Relaxed surfaces of FeNi3 (C2/m)

Miller indices refer to the conventional cell with roughly a = 8.6 Å, b = 5.0 Å, c = 7.5 Å, beta = 125.3°. A slab's termination, or an adsorbate's site, needn't be the most stable one. Unless it was free, the lattice is the bulk crystal's, which may come from another functional.

A (110) slab (9 Fe and 27 Ni atoms, net moment 46.9 μB), relaxed in r2SCAN with the first 12 atoms held:
36
Lattice="4.9623 0 0 -1.1963 6.4768 0 0 0 24.3091" pbc="T T F"
Ni 3.734 0.684 11.139
Ni 0.057 2.893 11.138
Ni 2.554 2.866 11.123
Fe 1.297 5.027 11.138
Ni 3.778 5.027 11.138
Ni 1.237 0.711 11.154
Ni 3.797 2.143 13.144
Fe 1.329 2.176 13.152
Ni 0.063 4.302 13.165
Ni 2.544 4.302 13.165
Fe 3.759 6.428 13.178
Ni 1.291 6.461 13.186
Fe 0.002 0.009 7.122
Ni 2.484 0.002 7.12
Ni 1.252 2.133 7.122
Ni 3.709 2.172 7.135
Ni 0.052 4.304 7.126
Ni 2.52 4.317 7.129
Ni -0.004 1.43 9.132
Fe 2.462 1.397 9.097
Ni 1.297 3.592 9.121
Fe 3.79 3.627 9.088
Ni 0.049 5.747 9.108
Ni 2.536 5.749 9.115
Ni 0.087 1.414 15.167
Ni 2.559 1.444 15.18
Ni 1.312 3.583 15.19
Fe 3.795 3.571 15.208
Ni 0.069 5.716 15.199
Ni 2.527 5.745 15.215
Ni 1.362 0.681 17.132
Fe 3.842 0.733 17.195
Ni 0.075 2.865 17.182
Ni 2.567 2.857 17.177
Fe 1.282 4.976 17.221
Ni 3.769 4.995 17.201

A (001) slab (6 Fe and 18 Ni atoms, net moment 30.9 μB), relaxed in r2SCAN:
24
Lattice="4.9746 0 0 -2.4873 4.2939 0 0 0 24.3174" pbc="T T F"
Ni 1.232 0.712 7.127
Ni 3.743 0.712 7.127
Fe 0 2.865 7.092
Ni 2.487 2.877 7.132
Fe 0 0.005 9.111
Ni -1.24 2.155 9.111
Ni 1.24 2.155 9.111
Ni 0 4.293 9.1
Ni 0 1.435 11.124
Fe 2.487 1.405 11.111
Ni -1.24 3.565 11.15
Ni 1.24 3.565 11.15
Ni 1.24 0.787 13.167
Ni 3.735 0.787 13.167
Ni 0 2.917 13.193
Fe 2.487 2.947 13.206
Ni 0 0.059 15.217
Fe 2.487 0.054 15.206
Ni -1.24 2.197 15.207
Ni 1.24 2.197 15.207
Fe 0 1.487 17.225
Ni 2.487 1.475 17.185
Ni -1.232 3.64 17.19
Ni 1.232 3.64 17.19

A (40-3) slab (18 Fe and 54 Ni atoms, net moment 93.6 μB), relaxed in r2SCAN:
72
Lattice="4.9746 0 0 -2.4873 12.8922 0 0 0 24.4006" pbc="T T F"
Fe 2.487 5.751 7.149
Fe 2.487 10.064 7.053
Ni 0 1.436 7.174
Fe 2.487 1.471 7.153
Ni 1.22 3.603 7.161
Ni 3.755 3.603 7.161
Ni 0 5.749 7.156
Ni -1.216 7.922 7.214
Ni 1.216 7.922 7.214
Ni 0 10.026 7.183
Ni -1.243 12.199 7.164
Ni 1.243 12.199 7.164
Ni 2.487 0.005 9.145
Fe 0 4.319 9.095
Ni 2.487 4.318 9.127
Ni -1.247 10.724 9.128
Ni 1.247 10.724 9.128
Fe 2.487 12.887 9.129
Ni 1.252 2.162 9.186
Ni 3.722 2.162 9.186
Ni 1.248 6.445 9.17
Ni 3.726 6.445 9.17
Ni 0 8.582 9.209
Fe 2.487 8.588 9.174
Fe 0 11.453 11.129
Ni 1.242 0.694 11.178
Ni 3.732 0.694 11.178
Fe 0 2.835 11.229
Ni 2.487 2.83 11.205
Ni 1.249 4.978 11.161
Ni 3.726 4.978 11.161
Fe 0 7.138 11.201
Ni 2.487 7.144 11.192
Ni -1.249 9.309 11.218
Ni 1.249 9.309 11.218
Ni 2.487 11.457 11.162
Ni 0 1.389 13.209
Fe 2.487 1.395 13.199
Ni 1.238 3.555 13.239
Ni 3.736 3.555 13.239
Ni 0 5.703 13.196
Fe 2.487 5.698 13.171
Ni -1.245 7.839 13.223
Ni 1.245 7.839 13.223
Ni 2.487 9.968 13.238
Ni -1.249 12.116 13.182
Ni 1.249 12.116 13.182
Fe 0 9.972 13.271
Ni 1.239 2.088 15.23
Ni 3.736 2.088 15.23
Ni 1.235 6.371 15.214
Ni 3.74 6.371 15.214
Ni 0 12.843 15.191
Fe 2.487 12.838 15.226
Ni 0 4.215 15.274
Fe 2.487 4.214 15.306
Ni 0 8.528 15.255
Fe 2.487 8.539 15.272
Ni -1.247 10.701 15.272
Ni 1.247 10.701 15.272
Ni 1.271 0.611 17.187
Ni 3.704 0.611 17.187
Ni 2.487 2.784 17.244
Ni 1.267 4.93 17.24
Ni 3.707 4.93 17.24
Fe 0 7.062 17.247
Ni 2.487 7.097 17.226
Ni -1.243 9.227 17.237
Ni 1.243 9.227 17.237
Ni 0 11.4 17.218
Fe 0 2.782 17.252
Fe 2.487 11.361 17.348

A (22-3) slab (18 Fe and 54 Ni atoms, net moment 94.7 μB), relaxed in r2SCAN:
72
Lattice="4.9623 0 0 0.1257 14.8954 0 0 0 23.0203" pbc="T T F"
Fe 2.645 12.476 7.024
Fe 2.503 2.459 7.104
Fe 0.142 14.887 7.109
Ni 2.49 0.013 7.182
Ni 0.023 2.482 7.208
Ni 4.993 4.949 7.159
Ni 2.513 4.953 7.181
Ni 5.024 7.443 7.174
Ni 2.543 7.468 7.165
Ni 5.004 9.939 7.176
Ni 2.525 9.971 7.188
Ni 0.156 12.391 7.194
Fe 1.32 6.217 8.801
Fe 3.775 8.673 8.84
Ni 3.863 13.665 8.836
Ni 1.257 1.241 8.866
Ni 3.735 1.237 8.868
Ni 1.247 3.723 8.873
Ni 3.728 3.703 8.882
Ni 3.795 6.17 8.852
Ni 1.29 8.682 8.864
Fe 1.3 11.153 8.875
Ni 3.771 11.201 8.875
Ni 1.403 13.643 8.862
Fe 0.037 0.002 10.596
Fe 2.498 2.467 10.645
Ni 4.976 2.475 10.642
Ni 0.08 7.422 10.625
Ni 2.545 7.446 10.613
Ni 2.548 9.916 10.625
Ni 5.027 9.919 10.621
Ni 2.562 12.39 10.649
Ni 5.027 12.413 10.633
Ni 2.634 14.868 10.625
Fe 4.969 4.947 10.664
Ni 2.493 4.969 10.651
Ni 1.254 1.235 12.371
Ni 3.751 1.212 12.388
Ni 1.268 3.709 12.395
Ni 3.751 3.707 12.399
Ni 1.27 6.18 12.408
Ni 3.735 6.204 12.395
Ni 1.323 8.656 12.37
Fe 3.809 8.679 12.357
Fe 1.318 11.158 12.375
Ni 3.802 11.151 12.379
Fe 3.779 13.623 12.424
Ni 1.307 13.653 12.395
Ni 0.045 2.424 14.145
Fe 2.516 2.472 14.146
Ni 0.088 9.923 14.138
Ni 2.568 9.902 14.147
Ni 2.525 4.943 14.156
Fe 5.003 4.952 14.18
Fe 2.495 7.408 14.219
Ni 4.983 7.455 14.168
Ni 2.558 12.385 14.154
Ni 5.043 12.388 14.152
Ni 2.538 14.878 14.158
Ni 5.04 14.856 14.185
Ni 3.659 1.234 15.826
Ni 1.29 3.654 15.832
Ni 3.774 3.686 15.844
Ni 3.754 6.182 15.846
Ni 1.303 8.672 15.839
Ni 3.793 11.144 15.812
Ni 1.326 13.612 15.838
Ni 1.273 6.157 15.855
Ni 3.784 8.676 15.862
Fe 1.312 11.166 15.916
Fe 3.799 13.634 15.912
Fe 1.171 1.149 15.996

A (100) slab (9 Fe and 27 Ni atoms, net moment 47.6 μB), relaxed in r2SCAN with the first 12 atoms held:
36
Lattice="4.9746 0 0 0 7.4921 0 0 0 22.9315" pbc="T T F"
Ni 1.247 1.236 10.628
Ni 3.727 1.236 10.628
Ni 1.24 3.762 10.565
Ni 3.735 3.762 10.565
Ni 1.244 6.245 10.597
Ni 3.731 6.245 10.597
Fe 0 2.549 12.322
Ni 2.487 2.53 12.343
Ni 0 4.998 12.344
Fe 2.487 4.998 12.344
Ni 2.487 7.466 12.345
Fe 0 7.447 12.366
Ni 1.249 1.239 7.156
Ni 3.726 1.239 7.156
Ni 1.245 3.739 7.21
Ni 3.73 3.739 7.21
Ni 1.241 6.254 7.154
Ni 3.734 6.254 7.154
Fe 0 0.013 8.828
Fe 2.487 2.446 8.832
Ni 0 2.477 8.834
Ni 0 5.012 8.838
Fe 2.487 5.044 8.801
Ni 2.487 7.488 8.844
Ni 1.242 1.261 14.077
Ni 3.733 1.261 14.077
Ni 1.24 3.759 14.104
Ni 3.735 3.759 14.104
Ni 1.253 6.243 14.126
Ni 3.721 6.243 14.126
Ni 0 0.002 15.776
Fe 0 2.484 15.842
Ni 2.487 2.509 15.752
Ni 0 5.004 15.788
Fe 2.487 0.072 15.853
Fe 2.487 4.939 15.89

A (11-1) slab (9 Fe and 27 Ni atoms, net moment 47.4 μB), relaxed in r2SCAN with the first 12 atoms held:
36
Lattice="4.9623 0 0 1.2972 6.4573 0 0 0 25.6474" pbc="T T F"
Ni 1.247 0.708 11.135
Ni 3.728 0.708 11.135
Ni 1.237 3.107 11.824
Ni 3.734 3.077 11.829
Fe 1.329 5.502 12.46
Ni 3.797 5.471 12.474
Fe 2.494 1.415 13.168
Ni 4.975 1.415 13.168
Ni 2.487 3.817 13.862
Fe 4.955 3.786 13.876
Ni 2.551 6.211 14.507
Ni 5.048 6.181 14.512
Ni 2.55 5.766 7.196
Ni 5.019 5.777 7.186
Ni 1.225 1.688 7.829
Ni 3.703 1.681 7.838
Fe 3.818 4.043 8.298
Ni 1.315 4.063 8.409
Fe 4.959 0.003 9.11
Ni 3.766 6.442 9.115
Fe 2.467 2.38 9.786
Ni 4.959 2.427 9.805
Ni 2.564 4.755 10.45
Ni 5.02 4.789 10.446
Ni 1.258 2.131 15.202
Ni 3.751 2.127 15.204
Ni 1.263 4.486 15.907
Ni 3.712 4.507 15.891
Ni 5.006 0.426 16.521
Fe 2.515 0.457 16.519
Ni 2.509 2.822 17.244
Fe 4.991 2.91 17.313
Ni 4.964 5.281 17.839
Fe 2.483 5.107 17.964
Ni 1.265 1.072 18.452
Ni 3.792 1.147 18.456

A (310) slab (15 Fe and 45 Ni atoms, net moment 79.5 μB), relaxed in r2SCAN with the first 24 atoms held:
60
Lattice="7.4921 0 0 -2.4943 8.2399 0 0 0 23.6922" pbc="T T F"
Fe 2.549 1.473 10.245
Ni 1.267 5.586 10.238
Fe -0.046 1.492 10.285
Ni 4.998 1.482 10.265
Ni -1.258 5.619 10.292
Ni 3.751 5.602 10.265
Ni 1.267 3.34 11.29
Ni 3.751 3.35 11.32
Ni 0.035 7.47 11.319
Fe 2.503 7.47 11.32
Ni 4.971 7.47 11.321
Ni 6.234 3.36 11.35
Ni 1.267 1.081 12.348
Ni 3.751 1.097 12.375
Ni 6.234 1.114 12.402
Fe 0.055 5.208 12.355
Ni 2.503 5.217 12.375
Fe 4.952 5.227 12.395
Ni 0.035 2.965 13.43
Fe 2.503 2.965 13.43
Ni 4.971 2.965 13.431
Ni -1.227 7.075 13.4
Ni 1.256 7.085 13.43
Ni 3.739 7.095 13.46
Ni 2.5 0.045 7.241
Ni 4.978 0.022 7.22
Ni -1.239 4.107 7.211
Ni 3.75 4.103 7.207
Ni 1.245 4.174 7.241
Fe -2.452 8.171 7.216
Ni 6.264 1.838 8.141
Ni 3.754 1.863 8.148
Fe -0.065 6.028 8.059
Fe 2.554 6.008 8.054
Ni 4.99 5.964 8.148
Ni 1.246 1.873 8.169
Ni -0.018 3.723 9.213
Ni 2.518 3.733 9.211
Fe 5.013 3.716 9.224
Ni 1.27 7.823 9.224
Ni 3.756 7.831 9.214
Ni -1.26 7.84 9.252
Ni -1.238 4.828 14.445
Fe 0.066 0.719 14.462
Ni 2.506 0.706 14.488
Fe 4.945 0.742 14.489
Ni 1.258 4.853 14.468
Ni 3.744 4.859 14.509
Ni 1.283 2.582 15.548
Ni 6.252 2.558 15.499
Ni 3.731 2.607 15.578
Fe 0.003 6.651 15.621
Ni 2.506 6.711 15.567
Ni 5.02 6.692 15.578
Ni 6.264 0.319 16.434
Ni 1.274 0.31 16.482
Ni 3.74 0.317 16.489
Ni 0.016 4.383 16.464
Fe 2.448 4.509 16.52
Fe 5.038 4.453 16.479

A (111) slab (12 Fe and 36 Ni atoms, net moment 63.6 μB), relaxed in r2SCAN with the first 20 atoms held:
48
Lattice="4.9623 0 0 1.2724 8.9028 0 0 0 25.4617" pbc="T T F"
Ni 1.304 2.286 10.491
Fe 3.798 2.312 10.513
Ni 2.509 7.683 11.016
Ni 5.006 7.666 10.99
Ni 2.532 4.199 11.493
Ni 5.013 4.199 11.493
Ni 2.554 0.714 11.97
Ni 5.019 0.731 11.995
Fe 1.266 6.086 12.472
Ni 3.759 6.111 12.494
Fe 1.297 2.631 12.967
Ni 3.778 2.631 12.967
Ni 5.07 8.053 13.44
Fe 2.601 8.078 13.462
Ni 2.537 4.53 13.939
Ni 5.003 4.547 13.964
Ni 2.544 1.063 14.442
Ni 5.025 1.063 14.442
Ni 1.358 6.481 14.919
Ni 3.823 6.498 14.944
Fe 0.026 0.047 7.211
Ni 2.511 0.025 7.197
Fe 1.285 5.399 7.648
Ni 3.768 5.417 7.679
Ni 1.256 1.908 8.056
Ni 3.727 1.935 8.094
Ni 2.517 7.302 8.483
Ni 5.018 7.308 8.487
Ni 2.519 3.841 9.009
Ni 5.014 3.83 9.001
Fe 2.462 0.323 9.507
Ni 4.961 0.342 9.541
Ni 1.285 5.762 10.005
Fe 3.766 5.768 10.031
Ni 1.301 2.998 15.427
Fe 3.775 2.967 15.408
Ni 2.583 8.407 15.919
Fe 5.068 8.379 15.911
Ni 2.581 4.935 16.422
Fe 5.09 4.98 16.483
Ni 2.55 1.424 16.919
Ni 5.047 1.432 16.927
Ni 1.355 6.872 17.386
Ni 3.829 6.862 17.381
Ni 3.838 3.337 17.739
Ni 1.352 3.356 17.792
Ni 5.062 8.748 18.243
Fe 2.584 8.767 18.276

A (31-3) slab (15 Fe and 45 Ni atoms, net moment 79.3 μB), relaxed in r2SCAN with the first 24 atoms held:
60
Lattice="7.4249 0 0 2.4494 8.2534 0 0 0 23.7789" pbc="T T F"
Ni 6.592 0.993 10.281
Ni 4.541 2.387 10.33
Fe 2.449 3.756 10.307
Ni 7.783 5.124 10.283
Ni 5.732 6.519 10.332
Ni 3.674 7.882 10.307
Ni 7.783 2.869 11.349
Fe 9.028 6.986 11.321
Ni 4.541 0.145 11.39
Ni 2.449 1.507 11.37
Fe 5.746 4.281 11.418
Ni 3.674 5.634 11.37
Ni 0.358 0.627 12.409
Ni 3.674 3.385 12.432
Ni 1.617 4.749 12.407
Fe 4.899 7.512 12.432
Ni 5.732 2.021 12.458
Ni 6.99 6.143 12.456
Fe 1.603 2.489 13.447
Ni 3.674 1.136 13.495
Ni 6.99 3.901 13.515
Ni 4.899 5.263 13.495
Ni 2.807 6.625 13.475
Fe 8.195 8.037 13.543
Ni 7.42 2.23 7.224
Ni 5.353 3.595 7.238
Fe 3.303 5.06 7.236
Fe 6.593 7.78 7.202
Ni 2.041 0.892 7.256
Ni 8.614 6.321 7.254
Ni 5.338 1.389 8.148
Fe 9.838 8.214 8.095
Ni 3.293 2.786 8.172
Ni 1.238 4.117 8.18
Ni 6.556 5.502 8.157
Ni 4.536 6.868 8.199
Fe 6.604 3.241 9.209
Ni 2.46 6.007 9.249
Ni 7.793 7.382 9.245
Fe 3.309 0.527 9.258
Ni 1.232 1.878 9.254
Ni 4.537 4.656 9.275
Ni 1.605 0.243 14.514
Ni 2.815 4.381 14.529
Ni 6.981 1.636 14.564
Fe 4.896 2.996 14.552
Ni 8.176 5.756 14.576
Ni 6.12 7.125 14.553
Ni 4.909 0.76 15.64
Ni 2.782 2.117 15.582
Ni 6.12 4.883 15.635
Ni 9.419 7.651 15.628
Fe 4.081 6.284 15.663
Fe 8.208 3.546 15.764
Ni 4.035 4.02 16.546
Ni 5.287 8.186 16.539
Ni 0.749 1.265 16.578
Ni 6.136 2.65 16.571
Ni 2.045 5.401 16.582
Fe 7.351 6.726 16.56

A (112) slab (15 Fe and 45 Ni atoms, net moment 80.7 μB), relaxed in r2SCAN with the first 24 atoms held:
60
Lattice="4.9623 0 0 -1.2211 12.3947 0 0 0 24.3926" pbc="T T F"
Fe 1.272 8.647 10.247
Ni 3.754 8.647 10.247
Fe 1.241 12.121 10.588
Ni 3.735 12.14 10.616
Ni 0.061 3.275 10.94
Ni 2.526 3.286 10.969
Ni 0.038 6.773 11.306
Ni 2.519 6.773 11.306
Ni 2.512 10.261 11.643
Ni 0.016 10.272 11.671
Ni 1.304 1.407 11.996
Fe 3.798 1.426 12.023
Ni 1.285 4.9 12.365
Fe 3.766 4.9 12.365
Ni 1.266 8.393 12.733
Fe 3.734 8.373 12.706
Ni -1.164 11.933 13.087
Ni 1.333 11.922 13.058
Ni 0.05 3.026 13.424
Ni 2.532 3.026 13.424
Ni 0.044 6.514 13.761
Ni 2.509 6.524 13.789
Fe 0.108 10.073 14.141
Ni 2.576 10.054 14.114
Ni 3.716 1.846 7.165
Ni 1.242 1.861 7.172
Ni 3.72 5.352 7.506
Ni 1.232 5.363 7.56
Ni 1.272 8.885 7.892
Fe 3.75 8.878 7.87
Fe 0.007 0.043 8.178
Ni 2.488 0 8.163
Fe -0.025 3.472 8.399
Ni 2.483 3.514 8.487
Ni 0.017 7.022 8.799
Ni 2.517 7.029 8.807
Ni 0.019 10.531 9.13
Ni 2.514 10.537 9.137
Ni 1.242 1.63 9.532
Ni 3.711 1.632 9.563
Ni 3.764 5.144 9.888
Fe 1.291 5.164 9.914
Fe 1.296 1.142 14.467
Ni 3.774 1.144 14.498
Fe 1.275 4.635 14.814
Ni 3.76 4.664 14.849
Ni 1.322 8.133 15.248
Ni 3.817 8.135 15.204
Ni 1.328 11.671 15.614
Ni 3.79 11.667 15.609
Ni 0.051 2.765 15.911
Ni 2.552 2.774 15.924
Ni 0.097 6.276 16.212
Fe 2.611 6.343 16.3
Ni 0.07 9.785 16.473
Fe 2.553 9.763 16.459
Ni 1.3 0.925 16.832
Fe 3.781 0.926 16.87
Ni 1.349 4.432 17.158
Ni 3.816 4.438 17.204

A (10-1) slab (18 Fe and 54 Ni atoms, net moment 95 μB), relaxed in r2SCAN:
72
Lattice="4.9746 0 0 0 14.8499 0 0 0 24.7201" pbc="T T F"
Fe 0 14.764 7.205
Ni 2.487 14.795 7.198
Ni 1.269 12.764 7.717
Ni 3.706 12.764 7.717
Ni 1.236 5.314 7.766
Ni 3.738 5.314 7.766
Fe 0 3.294 8.283
Ni 2.487 3.31 8.308
Fe 0 10.742 8.276
Ni 2.487 10.704 8.305
Ni 1.239 1.26 8.81
Ni 3.736 1.26 8.81
Ni 1.24 8.671 8.842
Ni 3.735 8.671 8.842
Fe 2.487 6.642 9.325
Ni 0 6.615 9.384
Ni 0 14.015 9.421
Fe 2.487 14.021 9.384
Ni 1.238 4.555 10.038
Ni 3.736 4.555 10.038
Ni 1.237 11.949 10.052
Ni 3.738 11.949 10.052
Fe 2.487 2.446 10.604
Ni 0 2.458 10.595
Fe 2.487 9.85 10.572
Ni 0 9.866 10.585
Ni 1.237 0.369 11.172
Ni 3.738 0.369 11.172
Ni 1.238 7.777 11.158
Ni 3.737 7.777 11.158
Ni 0 5.746 11.798
Fe 2.487 5.753 11.821
Ni 0 13.148 11.802
Fe 2.487 13.158 11.822
Ni 1.245 3.69 12.357
Ni 3.73 3.69 12.357
Ni 1.242 11.083 12.363
Ni 3.732 11.083 12.363
Fe 0 1.615 12.898
Ni 2.487 1.625 12.918
Fe 0 9.02 12.899
Ni 2.487 9.028 12.922
Ni 1.251 14.404 13.548
Ni 3.724 14.404 13.548
Ni 1.249 6.996 13.562
Ni 3.725 6.996 13.562
Fe 0 4.923 14.148
Ni 2.487 4.907 14.135
Fe 0 12.327 14.116
Ni 2.487 12.315 14.126
Ni 1.25 2.824 14.668
Ni 3.724 2.824 14.668
Ni 1.249 10.218 14.682
Ni 3.725 10.218 14.682
Fe 0 0.752 15.336
Ni 2.487 0.758 15.299
Ni 2.487 8.158 15.336
Fe 0 8.131 15.395
Ni 1.247 6.102 15.878
Ni 3.727 6.102 15.878
Ni 1.248 13.513 15.91
Ni 3.726 13.513 15.91
Fe 2.487 4.031 16.445
Ni 0 4.07 16.415
Ni 0 11.463 16.412
Fe 2.487 11.479 16.437
Ni 1.218 2.009 17.004
Ni 3.756 2.009 17.004
Ni 1.251 9.46 16.954
Ni 3.724 9.46 16.954
Fe 2.487 0.009 17.515
Ni 0 14.829 17.522

A (40-1) slab (18 Fe and 54 Ni atoms, net moment 94.5 μB), relaxed in r2SCAN:
72
Lattice="4.9746 0 0 -2.4873 12.9697 0 0 0 25.5636" pbc="T T F"
Ni 1.251 1.666 7.227
Ni 3.724 1.666 7.227
Fe 0 8.142 7.195
Ni 2.487 8.109 7.248
Fe 2.487 5.712 7.744
Ni 0 5.821 7.807
Ni -1.245 12.231 7.816
Ni 1.245 12.231 7.816
Fe 0 3.465 8.244
Ni 2.487 3.358 8.38
Ni -1.255 9.858 8.361
Ni 1.255 9.858 8.361
Fe 0 0.912 9.094
Ni 2.487 0.921 9.113
Ni -1.241 7.413 9.15
Ni 1.241 7.413 9.15
Ni 1.244 5.009 9.746
Ni 3.731 5.009 9.746
Fe 0 11.501 9.745
Ni 2.487 11.504 9.765
Ni 1.239 2.633 10.391
Ni 3.736 2.633 10.391
Ni 0 9.143 10.41
Fe 2.487 9.158 10.374
Ni 1.238 0.214 11.142
Ni 3.737 0.214 11.142
Ni 0 6.663 11.131
Fe 2.487 6.651 11.149
Fe 0 4.295 11.774
Ni 2.487 4.295 11.773
Ni -1.244 10.783 11.774
Ni 1.244 10.783 11.774
Ni 0 1.917 12.427
Fe 2.487 1.935 12.399
Ni -1.239 8.384 12.399
Ni 1.239 8.384 12.399
Ni 2.487 12.426 13.136
Ni 1.249 5.96 13.165
Ni 3.726 5.96 13.165
Fe 0 12.409 13.165
Ni 1.243 3.561 13.789
Ni 3.731 3.561 13.789
Ni 0 10.048 13.79
Fe 2.487 10.049 13.79
Ni 1.238 1.16 14.422
Ni 3.737 1.16 14.422
Fe 0 7.693 14.414
Ni 2.487 7.68 14.432
Fe 0 5.186 15.189
Ni 2.487 5.201 15.153
Ni -1.248 11.71 15.173
Ni 1.248 11.71 15.173
Ni 0 2.839 15.798
Fe 2.487 2.843 15.818
Ni -1.243 9.335 15.818
Ni 1.243 9.335 15.818
Ni -1.246 6.931 16.414
Ni 1.246 6.931 16.414
Fe 0 0.462 16.47
Ni 2.487 0.453 16.451
Ni 1.232 4.486 17.203
Ni 3.742 4.486 17.203
Ni 0 10.986 17.183
Fe 2.487 10.879 17.32
Ni 1.242 2.113 17.748
Ni 3.732 2.113 17.748
Ni 2.487 8.522 17.756
Fe 0 8.632 17.82
Ni 0 6.235 18.316
Ni -1.236 12.677 18.337
Ni 1.236 12.677 18.337
Fe 2.487 6.202 18.369

A (11-3) slab (15 Fe and 45 Ni atoms, net moment 78.5 μB), relaxed in r2SCAN with the first 18 atoms held:
60
Lattice="4.9623 0 0 1.322 12.3438 0 0 0 24.7722" pbc="T T F"
Ni 1.209 2.626 11.322
Fe 3.69 2.626 11.322
Ni 2.461 6.737 11.347
Ni 4.926 6.756 11.323
Ni 3.775 10.84 11.321
Ni 1.278 10.86 11.298
Fe 1.228 0.376 12.351
Ni 3.696 0.362 12.382
Ni 2.455 4.498 12.386
Ni 4.937 4.498 12.386
Ni 1.215 8.633 12.39
Fe 3.683 8.619 12.42
Ni 4.947 2.239 13.448
Ni 2.45 2.258 13.424
Fe 1.221 6.369 13.449
Ni 3.702 6.369 13.449
Ni 2.458 10.499 13.45
Ni 4.955 10.48 13.474
Ni 1.266 11.661 7.227
Ni 3.761 11.657 7.228
Ni 1.191 1.142 8.193
Fe 3.671 1.164 8.165
Fe 2.618 5.178 8.171
Ni 1.279 9.384 8.202
Ni 3.764 9.378 8.207
Ni 5.053 5.267 8.29
Ni 3.762 7.116 9.145
Ni 2.406 3.026 9.182
Ni 4.895 3.012 9.177
Ni 1.325 7.095 9.19
Fe 2.515 11.205 9.211
Ni 4.995 11.239 9.215
Fe 5.032 8.967 10.196
Ni 2.449 0.766 10.266
Ni 4.916 0.768 10.271
Fe 1.198 4.861 10.303
Ni 3.669 4.889 10.282
Ni 2.542 8.939 10.265
Ni 2.383 0.033 14.506
Ni 1.226 4.116 14.506
Fe 3.698 4.137 14.485
Ni 2.465 8.229 14.509
Ni 4.958 8.232 14.504
Fe 4.848 0.01 14.584
Ni 3.603 1.897 15.543
Ni 1.152 1.909 15.574
Ni 2.498 5.97 15.594
Ni 4.976 5.994 15.594
Ni 1.242 10.113 15.565
Fe 3.72 10.129 15.558
Ni 4.767 3.757 16.558
Fe 1.242 7.834 16.612
Ni 3.721 7.859 16.583
Ni 2.483 11.988 16.649
Fe 2.263 3.823 16.71
Ni 4.98 11.98 16.674
Fe 4.906 1.573 17.542
Ni 2.469 9.69 17.548
Ni 2.412 1.519 17.554
Ni 4.971 9.684 17.551

A (010) slab (15 Fe and 45 Ni atoms, net moment 79.6 μB), relaxed in r2SCAN with the first 24 atoms held:
60
Lattice="7.4249 0 0 -2.5261 7.0534 0 0 0 25.3365" pbc="T T F"
Ni 5.333 0.564 10.797
Ni 1.225 1.763 10.801
Ni 4.541 2.963 10.805
Ni 0.358 4.091 10.805
Ni 3.674 5.29 10.801
Ni -0.435 6.49 10.797
Fe 0 0 12.045
Fe 3.296 1.229 12.045
Ni 6.592 2.323 12.045
Ni 2.449 3.527 12.045
Ni -1.693 4.73 12.045
Fe 1.603 5.825 12.045
Ni 5.333 0.564 13.292
Ni 1.225 1.763 13.288
Ni 4.541 2.963 13.285
Ni 0.358 4.091 13.285
Ni 3.674 5.29 13.288
Ni -0.435 6.49 13.292
Ni 0 0 14.532
Ni 3.282 1.203 14.532
Fe 6.578 2.298 14.532
Fe 2.449 3.527 14.532
Fe -1.679 4.756 14.532
Ni 1.617 5.85 14.532
Fe 0 0 7.169
Fe 3.29 1.254 7.163
Ni 6.584 2.34 7.184
Ni 2.449 3.527 7.197
Ni -1.685 4.713 7.184
Fe 1.608 5.8 7.163
Ni 5.325 0.555 8.239
Ni -0.426 6.499 8.239
Ni 1.22 1.757 8.27
Ni 4.524 2.961 8.3
Ni 0.375 4.093 8.3
Ni 3.679 5.296 8.27
Ni 0 0 9.546
Ni 3.278 1.206 9.55
Fe 6.572 2.294 9.559
Fe 2.449 3.527 9.571
Fe -1.673 4.76 9.559
Ni 1.621 5.848 9.55
Ni 5.331 0.565 15.758
Ni 1.223 1.759 15.763
Ni 4.54 2.954 15.772
Ni 0.359 4.099 15.772
Ni 3.675 5.294 15.763
Ni -0.432 6.488 15.758
Ni 6.575 2.332 17.021
Ni 2.449 3.527 17.018
Ni -1.676 4.721 17.021
Fe 0 0 17.057
Fe 3.275 1.233 17.07
Fe 1.623 5.82 17.07
Ni 4.542 2.951 18.134
Ni 0.357 4.103 18.134
Ni 5.325 0.574 18.165
Ni 1.22 1.758 18.158
Ni 3.679 5.295 18.158
Ni -0.426 6.48 18.165
